Relaxed point defects in ZnAlPSe (Pmn21)

Each is one defect in a periodic cell, named by the atoms that it adds and removes. Nearby atoms may have rearranged, and its site needn't be the most stable one. Unless it was free, the lattice is the bulk crystal's, which may come from another functional.

One Se vacancy (Al12P12Se11Zn12, charge +2), relaxed in r2SCAN+rVV10:
47
Lattice="0 7.8539 -5.559 0 7.8539 5.559 11.7218 0 0" pbc="T T T"
P 1.946 8.754 -4.26
P 9.778 8.753 -4.261
P 5.862 8.81 -4.226
Zn 2.347 10.674 -3.13
Zn 9.378 10.672 -3.128
Al 2.004 6.94 -2.76
Al 5.862 6.948 -2.797
Al 9.72 6.939 -2.76
Zn 5.862 10.656 -2.824
P 0.001 6.902 -1.505
P 3.93 6.898 -1.451
P 7.793 6.895 -1.452
Se 3.907 2.93 -1.352
Se 7.818 2.928 -1.354
Se 0.001 2.956 -1.364
Se 3.889 10.803 -1.316
Se 7.836 10.799 -1.315
Zn 0 5.031 -0.097
Zn 3.93 5.037 -0.078
Zn 7.79 5.035 -0.079
Zn 3.939 12.937 -0.059
Zn 7.783 12.935 -0.059
Al 3.931 0.901 -0.013
Al 7.793 0.9 -0.012
Al 0.001 0.951 -0.029
Al 3.93 8.736 -0.014
Al 7.794 8.733 -0.014
Zn 0 13.305 0.215
Al 0.002 8.367 0.253
P 1.984 8.812 1.33
P 5.862 8.803 1.319
P 9.74 8.808 1.329
Se 5.86 4.9 1.431
Se 1.936 4.955 1.42
Se 9.784 4.951 1.418
Se 1.98 12.757 1.432
Se 5.861 12.761 1.439
Se 9.742 12.756 1.433
Zn 5.862 10.646 2.717
Zn 9.769 10.649 2.738
Zn 1.955 10.653 2.741
Al 5.861 6.943 2.752
Al 1.998 6.96 2.814
Al 9.724 6.956 2.813
P -0.001 6.945 4.069
P 3.936 6.911 4.104
P 7.786 6.911 4.104

One Se vacancy (Al12P12Se11Zn12, charge -2), relaxed in r2SCAN+rVV10:
47
Lattice="0 7.8539 -5.559 0 7.8539 5.559 11.7218 0 0" pbc="T T T"
P 1.931 8.811 -4.165
P 5.87 8.819 -4.24
P 9.855 8.989 -4.063
Al 1.915 6.829 -2.875
Al 5.841 6.965 -2.773
Al 9.815 6.984 -2.793
Zn 5.809 10.674 -2.831
Zn 10.213 10.942 -2.423
Zn 1.39 10.062 -2.139
P 0.023 6.787 -1.463
P 3.87 6.874 -1.47
P 7.82 6.964 -1.488
Se 0.011 2.896 -1.352
Se 7.861 2.963 -1.366
Se 3.83 10.745 -1.365
Se 7.803 10.849 -1.394
Se 3.914 2.951 -1.341
Zn 11.251 12.504 -0.793
Al 0.255 8.828 -0.263
Zn 7.815 5.107 -0.096
Zn 3.858 12.855 -0.064
Zn 7.831 12.957 -0.103
Al 0.004 0.876 0.046
Al 3.872 0.923 0.038
Zn 0.035 5.003 -0.004
Zn 3.804 5.062 0.018
Al 3.929 8.748 -0.001
Al 7.872 8.838 -0.038
Al 7.912 0.989 0.093
P 9.927 8.913 1.13
P 5.913 8.804 1.31
Se 1.82 12.691 1.272
Se 5.859 4.965 1.444
Se 9.731 4.992 1.41
P 2.01 8.743 1.354
Se 5.861 12.797 1.413
Se 9.792 12.832 1.368
Se 1.91 4.796 1.57
Zn 9.822 10.703 2.626
Al 9.845 7.084 2.659
Zn 1.962 10.667 2.663
Zn 5.876 10.667 2.708
Al 1.951 6.896 2.789
Al 5.897 6.997 2.827
P 3.921 6.915 4.135
P 11.703 6.919 4.095
P 7.906 7.027 4.1

One Se vacancy (Al12P12Se11Zn12, charge -3, atomic moments summing to 0.4 μB), loosely relaxed in r2SCAN+rVV10:
47
Lattice="0 7.8539 -5.559 0 7.8539 5.559 11.7218 0 0" pbc="T T T"
P 1.928 8.845 -4.171
P 5.872 8.832 -4.247
P 9.857 8.952 -4.084
Al 1.908 6.874 -2.857
Al 5.853 6.98 -2.773
Al 9.821 6.955 -2.808
Zn 5.845 10.691 -2.827
Zn 1.426 10.163 -2.124
Zn 10.372 10.552 -2.129
P 0.015 6.755 -1.46
P 3.878 6.919 -1.479
P 7.828 6.962 -1.482
Se 3.891 2.961 -1.352
Se 7.852 2.973 -1.358
Se 3.873 10.777 -1.372
Se 7.82 10.838 -1.38
Se 0.01 2.907 -1.349
Zn 11.416 12.456 -0.913
Al 0.082 8.869 -0.387
Zn 7.884 5.121 -0.06
Zn 3.853 12.891 -0.081
Zn 7.843 12.939 -0.09
Al 0.002 0.872 0.028
Al 3.862 0.933 0.034
Zn 0.004 5.001 0.033
Zn 3.814 5.098 -0.013
Al 3.885 8.783 0
Al 7.856 8.835 -0.023
Al 7.919 0.98 0.08
P 9.876 8.867 1.19
P 1.911 8.79 1.272
P 5.878 8.811 1.31
Se 1.842 12.741 1.288
Se 9.815 12.813 1.347
Se 5.865 4.973 1.424
Se 5.856 12.807 1.417
Se 1.942 4.848 1.542
Se 9.743 4.92 1.489
Zn 1.935 10.68 2.63
Zn 9.812 10.699 2.628
Al 1.924 6.958 2.744
Al 9.816 7.036 2.689
Zn 5.867 10.672 2.717
Al 5.884 6.997 2.818
P 3.9 6.945 4.105
P 11.707 6.923 4.087
P 7.871 7.006 4.113

One P vacancy (Al12P11Se12Zn12, charge +3), relaxed in r2SCAN+rVV10:
47
Lattice="0 7.8539 -5.559 0 7.8539 5.559 11.7218 0 0" pbc="T T T"
P 2.004 8.782 -4.225
P 5.86 8.783 -4.24
P 9.717 8.777 -4.229
Zn 5.861 10.651 -2.898
Al 5.861 6.95 -2.775
Zn 2.038 10.637 -2.803
Zn 9.682 10.63 -2.804
Al 1.965 6.949 -2.747
Al 9.755 6.946 -2.747
P -0.001 6.905 -1.486
Se 11.721 2.948 -1.403
P 3.911 6.92 -1.449
P 7.809 6.919 -1.448
Se -0.001 10.756 -1.403
Se 3.952 10.795 -1.356
Se 7.771 10.794 -1.355
Se 3.946 2.96 -1.344
Se 7.773 2.959 -1.343
Zn 3.942 5.058 -0.085
Zn 7.777 5.057 -0.083
Zn 11.718 5.081 -0.106
Zn 3.964 12.866 -0.09
Zn 7.757 12.865 -0.09
Al 3.942 0.96 -0.017
Al 7.777 0.958 -0.019
Al 0 8.716 -0.034
Al 3.941 8.779 -0.024
Al 7.78 8.778 -0.022
Al 0 1.381 0.353
Zn 0 12.349 0.353
P 5.859 8.795 1.337
P 1.943 8.858 1.301
P 9.78 8.857 1.302
Se 1.926 4.882 1.42
Se 5.858 4.928 1.438
Se 9.791 4.878 1.42
Se 2.03 12.784 1.443
Se 5.859 12.783 1.432
Se 9.69 12.781 1.443
Al 2.429 6.939 2.438
Al 9.288 6.938 2.435
Zn 5.86 10.671 2.676
Al 5.858 6.949 2.784
Zn 2.046 10.664 2.753
Zn 9.674 10.663 2.754
P 7.791 6.911 4.149
P 3.927 6.913 4.151

One P vacancy (Al12P11Se12Zn12, charge -3), loosely relaxed in r2SCAN+rVV10:
47
Lattice="0 7.8539 -5.559 0 7.8539 5.559 11.7218 0 0" pbc="T T T"
P 1.851 8.744 -4.348
P 9.868 8.741 -4.345
P 5.861 8.811 -4.186
Zn 1.866 10.6 -2.941
Zn 9.864 10.599 -2.937
Al 1.924 6.941 -2.832
Al 9.796 6.938 -2.829
Zn 5.864 10.65 -2.76
Al 5.859 6.945 -2.736
P 0.001 6.913 -1.437
P 3.877 6.902 -1.449
P 7.841 6.898 -1.449
Se 3.885 2.916 -1.34
Se 7.83 2.914 -1.337
Se 11.713 3.014 -1.335
Se 0.009 10.755 -1.327
Se 3.854 10.755 -1.33
Se 7.872 10.755 -1.327
Zn 0.001 13.383 -1.076
Al 3.892 0.873 0.041
Al 7.829 0.876 0.045
Zn 3.831 5.035 -0.031
Zn 7.887 5.031 -0.029
Zn 11.718 5.079 0.009
Al 0.002 8.742 0.049
Zn 3.869 12.906 -0.028
Zn 7.847 12.913 -0.027
Al 3.842 8.727 0.059
Al 7.883 8.724 0.057
P 5.864 8.776 1.315
Se 1.855 12.813 1.334
Se 9.858 12.809 1.34
Se 5.86 4.906 1.437
P 1.921 8.729 1.443
P 9.802 8.719 1.447
Se 1.946 4.986 1.518
Se 9.771 4.982 1.522
Se 5.856 12.753 1.472
Zn 9.82 10.723 2.65
Zn 1.886 10.731 2.651
Al 5.859 6.943 2.799
Zn 5.858 10.617 2.753
Al 1.732 7.039 3.268
Al 9.99 7.042 3.276
P 3.956 6.904 4.132
P 7.762 6.915 4.132
Al -0.001 8.487 5.009

One P vacancy (Al12P11Se12Zn12, charge -1), relaxed in r2SCAN+rVV10:
47
Lattice="0 7.8539 -5.559 0 7.8539 5.559 11.7218 0 0" pbc="T T T"
P 1.736 8.608 -4.464
P 5.764 8.813 -4.2
P 9.693 8.887 -4.204
Zn 1.814 10.455 -3.009
Al 1.895 6.885 -2.84
Al 9.761 6.985 -2.814
Zn 5.793 10.641 -2.764
Zn 9.79 10.762 -2.829
Al 5.847 6.952 -2.747
P 3.854 6.893 -1.471
P 11.698 6.923 -1.451
Se 3.901 2.864 -1.369
P 7.825 6.912 -1.437
Se 7.87 3.012 -1.329
Se 11.668 2.987 -1.344
Se 3.77 10.676 -1.335
Se 0.035 10.784 -1.334
Se 7.794 10.824 -1.324
Zn 0.606 13.238 -0.73
Al 11.364 0.744 -0.323
Zn 3.939 4.998 -0.12
Al 3.831 0.82 -0.014
Zn 11.692 5.091 -0.005
Al 11.715 8.749 0.047
Al 7.821 8.775 0.013
Zn 3.957 12.819 -0.038
Zn 7.877 12.973 -0.03
Al 7.735 0.975 0.052
Zn 7.923 5.109 0.054
Al 3.817 8.671 0.093
Se 9.972 12.945 1.234
P 5.846 8.791 1.322
Se 2.002 4.784 1.365
Se 5.878 4.899 1.441
P 9.759 8.88 1.361
Se 1.955 12.694 1.4
P 1.865 8.582 1.506
Se 5.911 12.76 1.467
Se 9.866 5.161 1.668
Zn 9.823 10.867 2.575
Zn 1.895 10.573 2.723
Al 5.901 6.944 2.776
Zn 5.903 10.636 2.75
Al 1.915 6.609 2.994
Al 9.933 7.34 3.178
P 3.99 6.818 4.115
P 7.796 6.994 4.152

One P vacancy (Al12P11Se12Zn12, charge -2, atomic moments summing to 0.4 μB), loosely relaxed in r2SCAN+rVV10:
47
Lattice="0 7.8539 -5.559 0 7.8539 5.559 11.7218 0 0" pbc="T T T"
P 1.783 8.674 -4.406
P 5.794 8.811 -4.199
P 9.744 8.84 -4.224
Zn 1.838 10.519 -2.957
Al 1.9 6.896 -2.848
Al 9.765 6.955 -2.805
Zn 5.845 10.638 -2.756
Zn 9.818 10.704 -2.842
Al 5.852 6.949 -2.743
P 3.861 6.896 -1.472
Se 3.891 2.888 -1.377
P 7.826 6.902 -1.43
P 11.709 6.93 -1.446
Se 7.847 2.953 -1.332
Se 11.695 3.004 -1.342
Se 3.823 10.715 -1.338
Se 0.026 10.805 -1.318
Se 7.835 10.779 -1.288
Zn 0.211 13.464 -1.021
Al 11.475 0.744 -0.341
Zn 3.916 5.009 -0.099
Al 3.845 0.848 -0.004
Zn 7.912 5.056 0.011
Zn 11.697 5.091 -0.014
Al 0.001 8.76 0.044
Zn 3.883 12.858 -0.025
Zn 7.851 12.943 -0.01
Al 7.771 0.922 0.056
Al 3.847 8.7 0.064
Al 7.879 8.729 0.07
P 5.866 8.774 1.322
Se 1.838 12.771 1.312
Se 9.893 12.871 1.313
Se 2 4.855 1.402
Se 5.878 4.895 1.443
P 1.911 8.668 1.454
P 9.816 8.759 1.453
Se 5.863 12.757 1.47
Se 9.823 5.059 1.583
Zn 9.814 10.781 2.622
Zn 5.888 10.624 2.743
Zn 1.888 10.675 2.659
Al 5.911 6.937 2.794
Al 1.906 6.762 3.007
Al 10.035 7.134 3.301
P 3.993 6.849 4.12
P 7.81 6.95 4.154

One P vacancy (Al12P11Se12Zn12, charge -4, atomic moments summing to 0.4 μB), relaxed in r2SCAN+rVV10:
47
Lattice="0 7.8539 -5.559 0 7.8539 5.559 11.7218 0 0" pbc="T T T"
P 1.865 8.75 -4.308
P 9.855 8.752 -4.307
P 5.859 8.794 -4.211
Zn 1.874 10.619 -2.925
Zn 9.861 10.619 -2.92
Al 1.932 6.939 -2.816
Al 9.792 6.939 -2.815
Zn 5.862 10.659 -2.804
Al 5.86 6.947 -2.742
P 0.001 6.909 -1.431
P 3.89 6.903 -1.442
P 7.832 6.902 -1.444
Se 3.899 2.902 -1.332
Se 7.821 2.904 -1.334
Se 11.717 2.934 -1.304
Se 0.009 10.812 -1.321
Se 3.878 10.774 -1.339
Se 7.847 10.775 -1.338
Zn 11.703 13.509 -0.883
Al 3.871 0.842 0.03
Al 7.848 0.85 0.034
Zn 3.834 5.03 -0.031
Zn 7.884 5.03 -0.03
Zn 11.719 5.033 -0.03
Al 3.852 8.745 0.047
Al 7.87 8.745 0.044
Al 0.003 8.778 0.014
Zn 3.839 12.942 -0.044
Zn 7.878 12.948 -0.043
P 5.862 8.78 1.321
Se 5.859 4.924 1.436
P 1.929 8.743 1.394
P 9.793 8.746 1.388
Se 1.895 12.78 1.41
Se 5.857 12.773 1.444
Se 9.831 12.782 1.406
Se 1.946 4.968 1.487
Se 9.772 4.969 1.492
Zn 5.859 10.633 2.735
Zn 1.886 10.686 2.687
Zn 9.831 10.686 2.686
Al 5.858 6.954 2.845
Al 1.555 7.041 3.189
Al 10.155 7.053 3.186
P 3.871 6.909 4.076
P 7.843 6.923 4.079
Al 11.718 8.322 5.08

One Zn vacancy (Al12P12Se12Zn11, charge -2), relaxed in r2SCAN+rVV10:
47
Lattice="0 7.8539 -5.559 0 7.8539 5.559 11.7218 0 0" pbc="T T T"
P 1.944 8.783 -4.239
P 5.862 8.789 -4.237
P 9.78 8.782 -4.238
Al 1.946 6.889 -2.812
Al 5.862 6.937 -2.773
Al 9.777 6.888 -2.813
Zn 1.856 10.62 -2.818
Zn 5.862 10.646 -2.835
Zn 9.868 10.619 -2.815
P 0 6.908 -1.456
P 3.904 6.915 -1.459
P 7.819 6.916 -1.458
Se 3.898 10.787 -1.359
Se 7.827 10.788 -1.358
Se 0.003 2.913 -1.348
Se 3.908 2.932 -1.349
Se 7.815 2.932 -1.35
Se 0.002 10.869 -1.285
Al 0.001 0.817 -0.058
Zn -0.001 5.04 -0.077
Zn 3.89 5.055 -0.064
Zn 7.833 5.055 -0.065
Al 0.002 8.811 -0.06
Al 3.893 0.897 0.005
Al 7.831 0.899 0.006
Al 3.891 8.765 0.002
Al 7.833 8.766 0.004
Zn 3.82 12.917 -0.025
Zn 7.902 12.918 -0.023
P 1.944 8.807 1.318
P 5.861 8.793 1.317
P 9.781 8.809 1.318
Se 1.955 4.918 1.435
Se 5.861 4.925 1.434
Se 9.767 4.919 1.435
Se 1.867 12.788 1.383
Se 5.86 12.778 1.41
Se 9.857 12.787 1.382
Zn 1.95 10.73 2.655
Zn 5.863 10.662 2.706
Zn 9.778 10.73 2.657
Al 1.875 6.975 2.808
Al 5.862 6.957 2.801
Al 9.846 6.976 2.806
P 3.892 6.913 4.095
P 7.831 6.914 4.096
P 11.72 6.797 4.151

One Zn vacancy (Al12P12Se12Zn11, charge -1, atomic moments summing to 0.5 μB), relaxed in r2SCAN+rVV10:
47
Lattice="0 7.8539 -5.559 0 7.8539 5.559 11.7218 0 0" pbc="T T T"
P 1.964 8.785 -4.214
P 5.862 8.786 -4.24
P 9.761 8.787 -4.214
Al 1.949 6.877 -2.806
Al 5.862 6.934 -2.771
Al 9.774 6.879 -2.806
Zn 1.871 10.608 -2.773
Zn 5.863 10.636 -2.834
Zn 9.853 10.609 -2.772
P 0.001 6.911 -1.457
P 3.902 6.904 -1.457
P 7.821 6.905 -1.457
Se 0 2.922 -1.361
Se 3.901 2.929 -1.362
Se 7.823 2.93 -1.362
Se 3.908 10.78 -1.341
Se 7.816 10.781 -1.34
Se 0.001 10.885 -1.271
Zn 0 5.05 -0.075
Zn 3.905 5.04 -0.073
Zn 7.815 5.042 -0.073
Al 0.002 8.805 -0.058
Al 0.002 0.927 0.049
Al 3.898 0.908 0.002
Al 7.826 0.909 0.001
Al 3.902 8.752 0.003
Al 7.823 8.752 0.004
Zn 3.84 12.893 -0.003
Zn 7.883 12.894 -0.003
P 1.942 8.802 1.327
P 5.862 8.783 1.325
P 9.784 8.803 1.327
Se 1.84 12.803 1.346
Se 9.883 12.806 1.345
Se 1.957 4.884 1.434
Se 5.86 4.911 1.437
Se 9.764 4.885 1.433
Se 5.861 12.768 1.426
Zn 1.952 10.742 2.64
Zn 9.77 10.744 2.638
Zn 5.862 10.652 2.708
Al 2.009 6.922 2.751
Al 5.861 6.942 2.792
Al 9.713 6.923 2.75
P 0 7.054 3.993
P 3.92 6.893 4.122
P 7.803 6.894 4.122

One Al vacancy (Al11P12Se12Zn12, charge -3), relaxed in r2SCAN+rVV10:
47
Lattice="0 7.8539 -5.559 0 7.8539 5.559 11.7218 0 0" pbc="T T T"
P 1.819 8.771 -4.344
P 9.899 8.777 -4.346
P 5.859 8.791 -4.246
Zn 1.951 10.54 -2.914
Zn 9.769 10.546 -2.916
Al 5.859 6.973 -2.756
Al 1.948 7.05 -2.835
Al 9.77 7.055 -2.838
Zn 5.859 10.635 -2.833
P 11.719 6.932 -1.465
Se 7.819 2.912 -1.352
P 3.896 6.908 -1.449
P 7.822 6.911 -1.449
Se 11.719 2.825 -1.268
Se 3.897 2.908 -1.349
Se 0 10.798 -1.349
Se 3.903 10.79 -1.33
Se 7.818 10.792 -1.333
Zn -0.001 4.973 -0.206
Zn 3.873 5.027 -0.075
Zn 7.844 5.03 -0.075
Zn 3.877 12.931 -0.054
Zn 7.842 12.933 -0.054
Zn 11.721 13.013 -0.149
Al 3.89 8.753 0.015
Al 7.828 8.756 0.016
Al 11.72 8.767 -0.005
Al 3.821 0.883 0.086
Al 7.897 0.889 0.085
P 1.95 8.803 1.337
P 5.859 8.786 1.33
P 9.768 8.804 1.336
Se 1.939 4.904 1.418
Se 5.858 4.919 1.431
Se 9.779 4.907 1.415
Se 1.943 12.788 1.437
Se 5.859 12.781 1.447
Se 9.775 12.79 1.439
Zn 5.856 10.641 2.742
Al 1.85 6.928 2.811
Al 5.86 6.946 2.815
Al 9.869 6.93 2.812
Zn 1.829 10.672 2.759
Zn 9.888 10.674 2.759
P 3.885 6.923 4.095
P 7.834 6.926 4.096
P -0.001 7.071 4.169

One Al vacancy (Al11P12Se12Zn12, charge -2, atomic moments summing to 0.5 μB), relaxed in r2SCAN+rVV10:
47
Lattice="0 7.8539 -5.559 0 7.8539 5.559 11.7218 0 0" pbc="T T T"
P 1.898 8.745 -4.353
P 9.838 8.752 -4.358
P 5.859 8.793 -4.232
Zn 1.904 10.577 -2.952
Zn 9.785 10.568 -2.95
Al 1.945 7.002 -2.835
Al 5.858 6.959 -2.759
Al 9.76 7.019 -2.838
Zn 5.86 10.641 -2.833
P 3.891 6.914 -1.452
P 11.713 6.94 -1.484
P 7.821 6.91 -1.447
Se 3.873 10.776 -1.372
Se 7.833 10.786 -1.359
Se 11.713 10.789 -1.364
Se 3.906 2.925 -1.349
Se 7.821 2.927 -1.342
Se 0.002 2.854 -1.235
Zn 11.717 5.009 -0.19
Zn 3.872 5.041 -0.061
Zn 7.85 5.044 -0.054
Zn 3.883 12.9 -0.071
Zn 7.833 12.912 -0.06
Zn 11.719 12.937 -0.085
Al 3.88 0.892 0.037
Al -0.001 8.763 -0.005
Al 3.889 8.762 0.009
Al 7.829 8.762 0.009
Al 7.85 0.898 0.051
P 1.946 8.819 1.338
P 5.859 8.8 1.32
P 9.774 8.819 1.338
Se 1.922 4.948 1.444
Se 5.858 4.913 1.427
Se 1.954 12.763 1.44
Se 5.854 12.776 1.433
Se 9.764 12.769 1.446
Se 9.797 4.951 1.451
Zn 5.865 10.653 2.735
Al 5.863 6.945 2.781
Al 1.911 6.98 2.831
Al 9.814 6.985 2.838
Zn 1.832 10.667 2.784
Zn 9.888 10.667 2.782
P 3.918 6.912 4.1
P 7.805 6.919 4.105
P 0.008 6.983 4.198

One interstitial Se atom (Al12P12Se13Zn12, charge -2), loosely relaxed in r2SCAN+rVV10:
49
Lattice="0 7.8539 -5.559 0 7.8539 5.559 11.7218 0 0" pbc="T T T"
P 5.774 8.921 -4.391
P 9.749 8.838 -4.256
P 1.941 8.888 -4.209
Al 5.652 7.019 -3.078
Al 1.848 7.016 -2.77
Al 9.658 6.991 -2.81
Zn 5.874 10.608 -2.804
Zn 1.839 10.78 -2.845
Zn 9.74 10.535 -2.694
P 7.53 7.037 -1.842
P 3.854 6.951 -1.55
Se 3.897 2.985 -1.456
Se 7.795 2.921 -1.429
P 11.623 6.95 -1.44
Se 3.872 10.778 -1.366
Se 0.061 3.034 -1.286
Se 7.786 10.673 -1.268
Se 0.07 10.644 -1.127
Zn 7.31 5.088 -0.516
Zn 3.984 5.102 -0.156
Al 3.827 0.99 -0.08
Zn 3.853 12.885 -0.097
Zn 7.798 12.855 -0.123
Zn 11.717 12.923 -0.138
Al 7.801 0.906 -0.027
Al 0.008 0.994 0.036
Zn 11.677 5.13 0.008
Al 3.922 8.745 -0.023
Al 7.941 8.468 0.086
Al 11.713 8.689 0.192
Se 8.878 6.333 0.663
P 5.881 8.724 1.27
Se 5.809 12.728 1.342
Se 2.139 5.006 1.368
P 2.023 8.76 1.367
Se 1.909 12.827 1.427
Se 9.764 12.857 1.382
Se 5.801 4.858 1.458
P 9.841 9.005 1.523
Se 10.813 4.641 2.178
Zn 5.863 10.585 2.62
Zn 1.911 10.683 2.655
Al 2.004 6.94 2.83
Al 5.909 6.918 2.764
Al 9.833 6.896 2.756
Zn 9.874 10.868 2.769
P 3.949 6.921 4.128
P 7.849 6.897 4.113
P 0.055 7.023 4.165

One interstitial Se atom (Al12P12Se13Zn12, charge -1, atomic moments summing to 0.6 μB), relaxed in r2SCAN+rVV10:
49
Lattice="0 7.8539 -5.559 0 7.8539 5.559 11.7218 0 0" pbc="T T T"
P 5.788 8.894 -4.361
P 9.752 8.816 -4.256
P 1.957 8.877 -4.221
Al 5.668 7.014 -3.009
Al 1.879 7.01 -2.787
Al 9.696 6.977 -2.801
Zn 5.877 10.61 -2.813
Zn 1.94 10.728 -2.824
Zn 9.712 10.477 -2.674
P 7.581 7.037 -1.773
P 3.851 6.931 -1.517
Se 7.793 2.905 -1.435
Se 3.896 2.977 -1.441
P 11.666 6.949 -1.449
Se 0.035 3.032 -1.295
Se 7.775 10.697 -1.259
Se 3.911 10.779 -1.338
Se 0.073 10.714 -1.219
Zn 7.268 5.044 -0.498
Al 3.848 0.977 -0.074
Zn 3.931 5.075 -0.122
Zn 0.002 12.947 -0.126
Zn 3.868 12.899 -0.081
Zn 7.808 12.878 -0.108
Al 7.798 0.901 -0.021
Al 0.014 0.997 0.038
Zn 0.036 5.118 -0.004
Al 3.928 8.739 -0.014
Al 7.929 8.536 0.08
Al 0.022 8.733 0.115
Se 8.977 6.218 0.568
P 5.888 8.72 1.281
Se 2.082 4.977 1.429
P 2.012 8.786 1.355
Se 5.826 12.746 1.366
Se 1.918 12.821 1.422
Se 9.772 12.853 1.384
Se 5.785 4.863 1.456
P 9.849 9.003 1.454
Se 10.567 4.685 2.108
Zn 5.853 10.592 2.622
Zn 1.912 10.693 2.672
Zn 9.851 10.853 2.747
Al 5.88 6.919 2.772
Al 1.982 6.968 2.825
Al 9.803 6.998 2.771
P 3.93 6.92 4.122
P 7.831 6.901 4.098
P 0.033 7.03 4.154

One interstitial P atom (Al12P13Se12Zn12, charge +1), relaxed in r2SCAN+rVV10:
49
Lattice="0 7.8539 -5.559 0 7.8539 5.559 11.7218 0 0" pbc="T T T"
P 9.719 8.699 -4.28
P 1.892 8.773 -4.255
P 5.794 8.847 -4.215
Zn 5.738 10.732 -2.886
Al 1.92 6.946 -2.777
Al 9.722 6.912 -2.786
Al 5.849 6.981 -2.789
Zn 9.763 10.419 -2.769
Zn 1.89 10.608 -2.85
Se 0.015 2.809 -1.466
P 3.884 6.926 -1.49
P 11.674 6.861 -1.456
Se 7.746 10.907 -1.476
Se 3.906 2.942 -1.357
P 7.793 6.986 -1.449
Se 3.823 10.819 -1.36
Se 7.729 3.087 -1.321
Se 11.677 10.692 -1.285
Zn 0.182 4.913 -0.24
Zn 7.848 12.997 -0.176
Zn 3.924 5.069 -0.116
Al 7.681 8.915 -0.088
Zn 3.904 12.917 -0.063
Al 3.861 0.928 0.003
Al 11.669 0.871 -0.015
Al 7.734 1.102 0.047
Al 3.829 8.776 -0.049
Zn 0.08 12.764 0.042
Zn 7.847 5.232 0.074
Al 11.657 8.662 0.057
Se 9.964 4.435 1.2
P 1.908 8.719 1.317
P 5.752 8.904 1.276
P 9.601 9.055 1.286
Se 1.985 4.861 1.408
Se 5.821 4.999 1.436
Se 5.906 12.85 1.357
Se 9.747 12.789 1.383
Se 2.007 12.728 1.492
P 8.509 7.318 2.096
Al 10.283 6.155 2.726
Al 5.714 7.054 2.739
Zn 2.009 10.571 2.68
Zn 5.831 10.743 2.667
Al 2 6.878 2.758
Zn 9.668 10.795 2.8
P 3.861 6.926 4.131
P 7.626 7.145 4.119
P 0.142 6.767 4.2

One interstitial P atom (Al12P13Se12Zn12, charge -1), loosely relaxed in r2SCAN+rVV10:
49
Lattice="0 7.8539 -5.559 0 7.8539 5.559 11.7218 0 0" pbc="T T T"
P 9.883 8.881 -4.429
P 5.803 8.843 -4.32
P 1.95 8.851 -4.318
Al 10.066 6.948 -3.077
Zn 1.976 10.683 -2.903
Al 1.964 7.015 -2.842
Al 5.92 7.038 -2.757
Zn 9.722 10.534 -2.792
Zn 5.82 10.586 -2.79
P 8.146 7.678 -2.215
Se 0.023 2.998 -1.502
P 0.056 6.884 -1.504
P 3.879 7.022 -1.539
Se 7.831 2.875 -1.412
Se 3.855 3.049 -1.39
Se 0.02 10.748 -1.396
Se 3.863 10.829 -1.327
Se 7.771 10.852 -1.314
P 7.078 6.513 -0.698
Al 0.068 0.991 -0.162
Zn 0.034 12.889 -0.17
Al 3.893 0.997 -0.084
Zn 0.022 5.031 -0.112
Zn 3.967 5.177 -0.124
Zn 3.974 12.985 -0.095
Zn 7.783 12.953 -0.121
Al 7.814 0.885 -0.014
Al 7.736 8.675 -0.047
Al 11.709 8.735 -0.05
Al 3.89 8.797 -0.004
Zn 7.892 4.664 0.217
P 9.735 8.751 1.232
P 1.926 8.81 1.288
P 5.817 8.922 1.344
Se 9.804 12.724 1.302
Se 1.977 12.845 1.341
Se 1.98 4.949 1.373
Se 5.897 12.862 1.445
Se 9.893 4.843 1.512
Se 5.741 4.855 1.57
Zn 9.759 10.613 2.619
Zn 1.985 10.726 2.588
Al 1.962 6.965 2.734
Al 5.854 7.007 2.722
Al 9.764 6.954 2.736
Zn 5.81 10.753 2.722
P 0.012 6.925 4.04
P 7.808 6.934 4.047
P 3.906 6.972 4.059

One interstitial P atom (Al12P13Se12Zn12, charge -3), relaxed in r2SCAN+rVV10:
49
Lattice="0 7.8539 -5.559 0 7.8539 5.559 11.7218 0 0" pbc="T T T"
P 5.792 8.872 -4.383
P 1.97 8.833 -4.323
P 9.767 8.695 -4.165
Al 5.634 6.98 -3.026
Al 2.033 6.961 -2.918
Zn 1.872 10.625 -2.834
Zn 5.961 10.618 -2.849
Zn 9.83 10.357 -2.561
Al 9.705 6.969 -2.499
P 7.454 7.067 -1.752
P 0.194 6.916 -1.605
Se 3.891 2.995 -1.479
P 3.873 6.902 -1.496
Se 3.918 10.721 -1.411
Se 0.067 3.027 -1.204
Se 7.771 3.036 -1.238
Se 0.081 10.633 -1.157
Se 7.791 10.68 -1.222
Zn 7.777 5.302 -0.189
Al 3.872 0.992 -0.126
Zn 3.903 5.055 -0.064
Zn 3.882 12.831 -0.147
Zn 7.876 12.91 -0.13
Zn 11.632 12.904 -0.133
Al 7.855 0.906 0.009
Al 11.668 0.895 0.005
Al 3.896 8.721 0.011
Zn 11.543 5.201 0.077
P 9.593 6.775 0.089
Al 11.5 8.521 0.139
Al 7.985 8.571 0.101
P 1.905 8.732 1.322
P 5.885 8.751 1.316
Se 5.833 12.738 1.311
Se 1.933 12.751 1.337
Se 5.886 4.928 1.431
Se 1.949 4.921 1.455
Se 9.749 12.908 1.477
P 9.757 9.202 1.63
Se 9.863 4.528 1.876
Al 9.756 6.967 2.519
Zn 1.849 10.634 2.662
Zn 5.946 10.639 2.674
Al 1.941 6.939 2.818
Al 5.871 6.949 2.804
Zn 9.805 10.982 2.951
P 3.904 6.901 4.11
P 7.864 6.937 4.054
P 11.66 6.933 4.054
